Relaxed crystal structures

Ce3Cu3Ge2Si (P-62m), relaxed in r2SCAN:
{"group": "P-62m", "cell": {"a": 7.216, "c": 4.156}, "sites": [["Ce", "3g", 0.6673, 0, 0.5], ["Si", "1a", 0, 0, 0], ["Cu", "3f", 0.3265, 0, 0], ["Ge", "2c", "1/3", "2/3", 0]]}
